Relaxed surfaces of La3CuSnS7 (P63)

Miller indices refer to the conventional cell with roughly a = 10.4 Å, c = 6.1 Å. A slab's termination, or an adsorbate's site, needn't be the most stable one. Unless it was free, the lattice is the bulk crystal's, which may come from another functional.

A (10-10) slab (4 Cu, 12 La, 28 S and 4 Sn atoms), relaxed in r2SCAN:
48
Lattice="6.1379 0 0 0 10.3346 0 0 0 33.2278" pbc="T T F"
S 4.793 1.99 7.92
S 4.755 8.229 8.327
Sn 5.633 0.048 9.012
La 5.915 5.652 9.172
S 1.86 10.305 9.171
S 3.115 5.39 9.785
La 3.113 2.422 10.202
S 0.223 3.406 10.799
La 3.06 8.218 10.856
S 4.71 0.232 11.299
S 0.164 7.207 11.335
Cu 3.266 5.148 12.046
Cu 0.339 5.146 12.195
S 3.285 3.091 12.989
S 1.577 10.023 12.972
La 6.116 2.149 13.352
S 3.252 6.924 13.44
La 6.093 7.706 14.154
S 0.194 4.861 14.407
Sn 2.582 10.324 15.13
S 4.942 10.329 15.145
La 3.057 4.723 15.309
S 1.574 2.012 15.944
S 1.568 8.598 16.469
S 4.637 6.904 16.759
S 4.643 3.155 17.284
La 6.126 0.444 17.919
S 1.873 5.173 18.082
Sn 5.651 5.178 18.098
S 3.263 0.306 18.821
La 3.024 7.796 19.074
S 0.184 8.578 19.787
La 3.047 3.019 19.876
S 0.216 2.077 20.239
S 4.645 5.479 20.256
Cu 3.408 0.021 21.033
Cu 0.197 0.019 21.181
S 1.641 4.936 21.929
S 3.233 8.295 21.893
S 3.292 1.761 22.428
La 6.129 7.284 22.372
La 0.044 2.746 23.026
S 0.046 10.112 23.443
S 4.929 5.197 24.057
La 2.846 9.85 24.056
Sn 2.564 5.12 24.215
S 1.686 7.273 24.901
S 1.724 3.177 25.308

A (10-11) slab (6 Cu, 18 La, 42 S and 6 Sn atoms), relaxed in r2SCAN with the first 33 atoms held:
72
Lattice="10.3346 0 0 5.1673 10.8525 0 0 0 31.3026" pbc="T T F"
S 6.893 0.801 12.179
Sn 5.167 2.474 12.257
La 10.782 2.561 12.757
S 12.117 8.178 12.882
S 8.259 7.76 13.169
S 5.167 10.464 13.359
Cu 10.335 7.101 13.729
S 5.167 3.808 14.202
La 2.99 5.933 14.165
La 7.792 5.294 14.604
S 8.609 2.279 14.887
S 10.627 5.213 14.915
La 12.877 10.303 14.89
S 10.042 10.623 14.926
S 2.019 1.859 15.175
S 5.461 7.157 15.263
La 7.345 9.664 15.328
Cu 10.335 8.837 16.26
Sn 10.335 1.749 16.475
La 4.72 2.184 16.737
S 12.41 8.076 16.673
S 15.208 10.247 16.865
S 3.148 4.692 16.953
S 8.552 7.658 16.959
S 6.893 4.273 17.241
Sn 5.167 5.945 17.318
La 10.782 6.032 17.819
S 6.95 0.797 17.944
S 3.092 0.378 18.231
S 10.335 3.083 18.421
Cu 10.335 10.572 18.791
La 13.325 9.405 19.227
S 5.167 7.279 19.264
S 2.193 4.576 8.125
S 8.333 4.188 8.341
Cu 10.471 4.052 8.695
S 5.141 0.312 8.973
La 3.054 2.148 9.312
La 7.545 1.687 9.536
S 13.68 9.604 9.745
S 10.518 2.049 9.755
S 10.146 7.112 9.91
La 12.896 6.743 10.013
S 7.225 9.239 9.961
S 5.408 3.699 10.193
La 7.497 6.204 10.34
Sn 5.204 9.229 11.246
Cu 10.373 5.391 11.332
La 9.924 9.586 11.458
S 4.95 6.842 11.705
S 12.439 4.585 11.761
S 3.133 1.174 12.015
S 8.56 4.224 11.994
S 10.614 8.557 19.795
La 7.708 8.766 19.806
La 7.793 2.823 19.934
S 8.56 5.711 20.056
S 4.916 3.323 20.33
S 5.428 10.621 20.349
La 2.042 2.13 20.416
S 12.336 5.21 20.391
Cu 5.134 1.314 21.239
S 7.197 0.548 21.531
La 4.65 5.936 21.62
Sn 10.279 5.286 21.732
S 3.435 0.068 21.938
S 9.983 2.921 22.021
S 13.502 8.217 22.081
S 6.698 7.699 22.365
La 10.84 9.264 22.502
Sn 5.185 9.721 22.738
S 10.375 6.674 23.611

A (0001) slab (8 Cu, 24 La, 56 S and 8 Sn atoms), relaxed in r2SCAN with the first 40 atoms held:
96
Lattice="10.3346 0 0 0 17.9001 0 0 0 27.9158" pbc="T T F"
Sn 5.167 2.983 11.899
Sn 0 11.933 11.899
La 9.887 3.194 12.361
La 2.625 6.965 12.361
La 8.157 7.741 12.361
La 4.72 12.144 12.361
La 7.792 15.915 12.361
La 2.99 16.691 12.361
S 8.259 0.86 12.572
S 1.783 1.367 12.572
S 5.46 6.723 12.572
S 3.092 9.81 12.572
S 6.95 10.317 12.572
S 0.293 15.673 12.572
Cu 0 0 12.661
Cu 5.167 8.95 12.661
S 1.726 4.631 13.958
S 8.315 5.14 13.958
S 0.294 8.129 13.958
S 6.893 13.581 13.958
S 3.148 14.09 13.958
S 5.461 17.079 13.958
S 5.167 2.983 14.258
S 0 11.933 14.258
Sn 0 5.967 14.968
Sn 5.167 14.917 14.968
La 7.345 1.209 15.43
La 2.542 1.985 15.43
La 5.615 5.756 15.43
La 2.177 10.16 15.43
La 7.71 10.935 15.43
La 0.448 14.706 15.43
S 10.042 2.227 15.64
S 3.385 7.583 15.64
S 7.243 8.09 15.64
S 4.875 11.177 15.64
S 8.552 16.533 15.64
S 2.075 17.04 15.64
Cu 0 0 15.73
Cu 5.167 8.95 15.73
S 1.933 4.329 7.685
S 8.032 4.399 7.795
S 7.612 13.344 7.782
S 5.123 2.939 8.037
S 0.169 11.849 8.149
Sn 10.202 4.607 8.749
Sn 5.421 13.739 8.722
La 7.342 1.693 9.24
La 5.524 5.552 9.207
La 2.755 1.966 9.277
La 8.013 10.874 9.273
La 10.33 14.606 9.31
S 3.356 7.748 9.535
S 7.247 8.042 9.493
La 2.188 10.368 9.501
S 4.998 11.224 9.469
S 8.393 16.736 9.513
S 1.995 16.884 9.485
S 10.166 2.181 9.681
Cu 5.23 8.915 9.657
Cu 10.33 17.798 9.673
S 4.983 0.8 10.874
S 3.417 4.311 10.927
S 10.308 5.829 10.893
S 2.002 12.901 10.928
S 7.171 3.962 11.03
S 10.126 9.692 10.968
S 8.503 13.179 11.021
S 5.263 14.772 10.97
S 4.832 0.831 17.045
S 1.949 12.714 17.022
S 8.643 13.213 17.043
S 7.052 3.7 17.105
S 3.416 4.324 17.097
S 10.063 9.801 17.062
S 5.201 14.864 17.306
S 9.559 5.735 17.355
La 9.684 2.92 18.327
La 2.965 6.921 18.302
La 8.129 8.17 18.35
La 4.43 12.159 18.342
La 7.902 15.751 18.314
La 3.093 16.753 18.436
Sn 5.071 2.888 18.509
Sn 10.33 11.967 18.506
S 8.229 0.641 18.635
S 3.049 9.688 18.639
S 6.797 10.561 18.645
S 0.39 15.63 18.582
Cu 0.011 17.798 18.641
S 1.648 1.396 18.671
S 5.667 6.856 18.697
Cu 5.174 9.044 18.692
S 0.134 6.128 19.186
S 4.02 14.569 20.244
S 5.423 16.098 20.201

A (10-12) slab (8 Cu, 24 La, 56 S and 8 Sn atoms), relaxed in r2SCAN with the first 38 atoms held:
96
Lattice="10.3346 0 0 0 18.9232 0 0 0 27.0436" pbc="T T F"
La 9.887 6.996 11.345
La 7.71 15.314 11.738
S 4.875 15.612 11.859
La 2.177 14.581 11.989
S 1.783 5.337 12.138
S 5.167 0.773 12.241
S 8.315 9.355 12.225
S 8.259 4.857 12.302
S 1.726 8.874 12.39
S 8.609 18.04 12.492
Cu 0 4.072 12.666
Cu 5.167 13.534 12.666
S 2.019 17.559 12.657
La 2.99 2.831 12.774
Sn 0 10.465 12.912
S 7.243 12.691 12.86
La 7.792 2.098 13.025
S 3.385 12.212 13.024
S 5.167 7.412 13.209
S 0.293 1.936 13.303
La 5.615 10.415 13.418
S 10.041 14.731 13.626
Sn 0 17.104 13.88
S 5.461 3.716 14.159
La 4.72 17.453 14.249
La 2.542 6.848 14.641
S 10.042 7.146 14.762
La 7.345 6.114 14.892
S 6.95 15.794 15.041
S 3.148 0.889 15.128
S 0 11.23 15.144
S 3.092 15.314 15.205
S 6.893 0.408 15.293
S 3.442 9.574 15.395
Cu 0 5.068 15.569
S 7.187 9.092 15.56
Cu 5.167 14.529 15.569
La 8.157 13.288 15.677
S 10.316 11.375 7.972
S 5.443 2.24 8.339
Sn 0.695 14.037 8.292
S 10.133 5.167 9.025
S 0.003 9.567 9.042
La 4.905 15.745 8.98
S 3.182 17.955 9.214
La 2.572 4.81 9.313
S 3.086 13.467 9.333
S 6.979 13.813 9.268
S 6.911 17.575 9.405
La 7.397 4.153 9.452
S 3.294 7.62 9.483
S 7.248 7.114 9.617
Sn 5.19 0.357 9.789
Cu 5.177 12.613 9.803
Cu 0.025 3.133 9.937
La 8.118 11.252 10.047
S 2.04 2.208 10.1
S 0.074 15.649 10.094
S 8.634 1.776 10.214
La 2.492 10.625 10.202
S 5.35 10.483 10.401
La 0.457 18.841 10.628
Sn 5.197 6.966 10.839
S 4.928 4.521 10.869
S 0.253 12.252 11.325
S 2.109 4.162 15.563
S 8.634 3.577 15.735
Sn 5.172 2.029 15.885
S 5.438 12.346 16.02
S 10.316 17.819 16.115
La 2.486 12.505 16.162
La 0.546 1.817 16.397
S 4.933 6.405 16.546
Sn 5.167 8.824 16.929
S 0.226 14.232 17.123
La 9.801 9.047 17.152
La 7.517 17.318 17.396
S 4.722 17.545 17.534
S 1.724 7.27 17.681
La 2.126 16.371 17.661
S 8.268 6.517 17.965
S 8.33 11.413 18.05
S 5.273 2.873 18.128
La 3.011 4.93 18.111
Cu 0.052 5.897 18.139
S 1.477 10.858 18.245
Cu 5.113 15.466 18.244
La 8.144 3.808 18.44
S 9.05 0.785 18.541
S 7.214 14.779 18.502
S 3.441 14.069 18.7
S 0.553 3.805 18.807
La 5.751 12.376 18.813
S 0.711 0.24 18.889
S 5.167 9.568 19.131
Sn 10.309 12.66 19.18
